Relaxed structures: Pbca HfO2(010) on Cmcm InPO4(011)

2 cells of HfO2(010) on 1 of InPO4(011), with [001] along [100]; the film is strained by +3.7% and +2.2% in the plane and −2.4% along its normal. The learned potential PET-MAD placed the film on the substrate, for up to three pairs of terminations. DFT then relaxed up to 6 Å on each side of the interface, with the rest of the substrate held and the rest of the film rigid, and the same atoms of each slab alone.

The interface (32 Hf, 14 In, 120 O and 14 P atoms), relaxed in r2SCAN+rVV10:
180
Lattice="5.3292 0 0 0 10.4464 0 0 0 51.2" pbc="T T F"
O 5.328 4.18 6.832
O 1.257 1.244 6.992
O 4.07 1.232 6.988
O 0.009 9.505 7.052
P 0.001 0.572 7.539
In 2.669 2.312 8.048
In 0.004 7.877 8.216
P 0.001 4.443 8.275
O 5.325 5.956 8.704
O 1.295 3.84 8.998
O 4.036 3.837 9.001
O 5.327 0.655 9.071
O 1.402 8.657 9.611
O 3.932 8.653 9.611
O 2.662 6.526 9.665
O 2.663 1.143 9.774
P 2.665 7.945 10.192
In 2.667 4.654 10.569
In 0.001 9.955 10.749
P 2.664 1.433 11.249
O 2.662 2.891 11.65
O 2.664 8.177 11.678
O 1.401 0.749 11.87
O 3.929 0.75 11.868
O 1.279 5.571 12.116
O 4.051 5.573 12.114
O 5.327 3.448 12.26
O 0 8.592 12.33
P 0 4.889 12.729
In 0 1.637 13.275
In 2.665 6.86 13.275
P 0 8.831 13.822
O 0 5.129 14.221
O 0 10.268 14.293
O 1.273 8.14 14.413
O 4.056 8.14 14.413
O 1.392 2.559 14.718
O 3.937 2.559 14.718
O 2.665 0.432 14.838
O 2.665 5.571 14.909
P 2.665 1.868 15.308
In 0 3.839 15.855
In 2.665 9.063 15.855
P 2.665 5.811 16.402
O 2.665 2.108 16.8
O 2.665 7.247 16.872
O 1.392 5.119 16.992
O 3.937 5.119 16.992
O 1.273 9.985 17.297
O 4.056 9.985 17.297
O 0 7.858 17.417
O 0 2.55 17.489
P 0 9.294 17.887
In 2.665 0.819 18.434
In 0 6.042 18.434
P 0 2.79 18.981
O 5.318 4.23 19.446
O 5.312 9.534 19.379
O 1.276 2.102 19.597
O 4.059 2.09 19.587
O 3.901 6.92 19.84
O 1.369 6.907 19.91
O 2.639 9.957 20.027
O 2.656 4.761 20.088
P 2.651 6.223 20.48
In 5.23 8.244 20.988
In 2.708 2.957 21.117
P 2.502 10.137 21.523
O 2.721 6.495 21.97
O 1.135 9.662 22.015
O 2.813 1.095 22.069
O 3.658 9.268 22.164
O 4.178 3.791 22.603
O 0.088 6.981 22.6
O 1.394 3.799 22.659
O 0.161 1.668 23.017
P 0.116 3.17 23.305
In 2.864 5.301 23.612
In 4.595 10.421 23.689
P 0.165 7.284 24.082
O 0.422 8.753 24.488
O 1.192 6.277 24.663
O 4.128 7 24.744
O 0.09 3.483 24.781
O 2.937 2.058 25.424
O 3.539 10.027 25.371
O 3.099 4.745 25.518
O 2.227 7.954 26.327
Hf 4.16 3.22 26.471
Hf 4.13 8.385 26.537
Hf 2.183 0.641 26.617
Hf 1.952 5.927 26.739
O 0.451 1.889 27.273
O 0.567 9.779 27.336
O 0.538 4.519 27.391
O 0.233 7.068 27.447
O 3.214 1.866 27.92
O 3.116 4.439 27.914
O 3.2 9.76 27.91
O 3.21 6.977 28.118
Hf 1.613 8.383 28.627
Hf 4.763 0.532 28.779
Hf 1.594 3.164 28.754
Hf 4.675 5.709 28.844
O 1.185 1.216 29.661
O 5.164 3.738 29.686
O 1.158 6.368 29.67
O 5.206 9.046 29.674
O 2.519 9.015 30.418
O 3.832 1.173 30.487
O 2.497 3.789 30.467
O 3.855 6.356 30.574
Hf 2.022 0.528 31.406
Hf 4.278 3.135 31.405
Hf 2.022 5.751 31.406
Hf 4.278 8.359 31.405
O 0.561 1.874 32.273
O 0.411 4.487 32.272
O 0.561 7.098 32.273
O 0.411 9.71 32.272
O 3.076 1.858 32.754
O 3.225 4.467 32.755
O 3.076 7.081 32.754
O 3.225 9.69 32.755
Hf 4.689 0.593 33.621
Hf 1.615 3.205 33.622
Hf 4.689 5.816 33.621
Hf 1.615 8.428 33.622
O 5.149 2.553 34.545
O 1.147 5.164 34.548
O 5.149 7.777 34.545
O 1.147 10.388 34.548
O 2.486 2.554 35.344
O 3.811 5.164 35.342
O 2.486 7.777 35.344
O 3.811 10.387 35.342
Hf 2.026 0.596 36.268
Hf 4.28 3.204 36.269
Hf 2.026 5.819 36.268
Hf 4.28 8.427 36.269
O 0.412 1.859 37.137
O 0.563 4.47 37.135
O 0.412 7.082 37.137
O 0.563 9.693 37.135
O 3.226 1.873 37.617
O 3.077 4.486 37.616
O 3.226 7.096 37.617
O 3.077 9.709 37.616
Hf 4.688 0.526 38.484
Hf 1.615 3.138 38.485
Hf 4.688 5.749 38.484
Hf 1.615 8.361 38.485
O 1.16 1.17 39.406
O 5.144 3.783 39.406
O 1.16 6.393 39.406
O 5.144 9.006 39.406
O 3.801 1.206 40.213
O 2.502 3.817 40.215
O 3.801 6.429 40.213
O 2.502 9.041 40.215
Hf 2.077 0.545 41.143
Hf 4.228 3.156 41.144
Hf 2.077 5.768 41.143
Hf 4.228 8.379 41.144
O 0.51 1.831 41.912
O 0.466 4.441 41.912
O 0.51 7.054 41.912
O 0.466 9.664 41.912
O 3.04 1.903 42.579
O 3.265 4.514 42.58
O 3.04 7.126 42.579
O 3.265 9.737 42.58
Hf 4.863 0.632 43.318
Hf 1.441 3.245 43.318
Hf 4.863 5.855 43.318
Hf 1.441 8.468 43.318
O 0.125 2.218 44.355
O 0.85 4.829 44.355
O 0.125 7.441 44.355
O 0.85 10.052 44.355

The strained slab of Pbca HfO2(010) alone (32 Hf and 64 O atoms), relaxed in r2SCAN+rVV10:
96
Lattice="5.3292 0 0 0 10.4464 0 0 0 32" pbc="T T F"
O 2.786 2.26 6.62
O 3.577 4.871 6.62
O 2.786 7.483 6.62
O 3.577 10.094 6.62
Hf 2.228 0.646 7.629
Hf 4.134 3.258 7.629
Hf 2.228 5.87 7.629
Hf 4.135 8.481 7.629
O 0.402 1.922 8.382
O 0.632 4.534 8.382
O 0.402 7.145 8.382
O 0.632 9.757 8.382
O 3.207 1.845 9.041
O 3.156 4.457 9.041
O 3.208 7.069 9.041
O 3.155 9.68 9.041
Hf 4.768 0.562 9.805
Hf 1.595 3.175 9.806
Hf 4.768 5.785 9.805
Hf 1.595 8.398 9.806
O 1.167 1.221 10.738
O 5.196 3.832 10.737
O 1.166 6.444 10.738
O 5.196 9.055 10.737
O 3.855 1.183 11.544
O 2.507 3.795 11.544
O 3.855 6.407 11.544
O 2.507 9.018 11.544
Hf 2.053 0.548 12.461
Hf 4.309 3.156 12.461
Hf 2.053 5.772 12.461
Hf 4.309 8.379 12.461
O 0.592 1.895 13.329
O 0.442 4.507 13.328
O 0.592 7.118 13.329
O 0.442 9.73 13.328
O 3.107 1.878 13.809
O 3.256 4.487 13.811
O 3.107 7.101 13.809
O 3.256 9.71 13.811
Hf 4.719 0.614 14.677
Hf 1.646 3.225 14.678
Hf 4.719 5.837 14.677
Hf 1.646 8.449 14.678
O 5.18 2.574 15.601
O 1.178 5.185 15.604
O 5.18 7.797 15.601
O 1.178 10.408 15.604
O 2.516 2.574 16.4
O 3.842 5.184 16.398
O 2.516 7.797 16.4
O 3.842 10.408 16.398
Hf 2.056 0.616 17.324
Hf 4.311 3.224 17.325
Hf 2.056 5.839 17.324
Hf 4.311 8.447 17.325
O 0.443 1.88 18.192
O 0.594 4.49 18.191
O 0.443 7.103 18.192
O 0.594 9.713 18.191
O 3.257 1.893 18.673
O 3.107 4.506 18.672
O 3.257 7.117 18.673
O 3.107 9.729 18.672
Hf 4.719 0.546 19.54
Hf 1.645 3.159 19.541
Hf 4.719 5.769 19.54
Hf 1.645 8.382 19.541
O 1.191 1.19 20.462
O 5.174 3.803 20.461
O 1.191 6.414 20.462
O 5.174 9.026 20.461
O 3.832 1.226 21.268
O 2.533 3.838 21.271
O 3.832 6.449 21.268
O 2.533 9.061 21.271
Hf 2.107 0.565 22.199
Hf 4.259 3.176 22.2
Hf 2.107 5.788 22.199
Hf 4.259 8.4 22.2
O 0.54 1.851 22.968
O 0.497 4.462 22.968
O 0.54 7.074 22.968
O 0.497 9.685 22.968
O 3.07 1.923 23.635
O 3.296 4.534 23.636
O 3.07 7.146 23.635
O 3.296 9.758 23.636
Hf 4.894 0.653 24.373
Hf 1.472 3.265 24.374
Hf 4.894 5.876 24.373
Hf 1.472 8.488 24.374
O 0.155 2.238 25.411
O 0.88 4.849 25.411
O 0.155 7.462 25.411
O 0.88 10.072 25.411
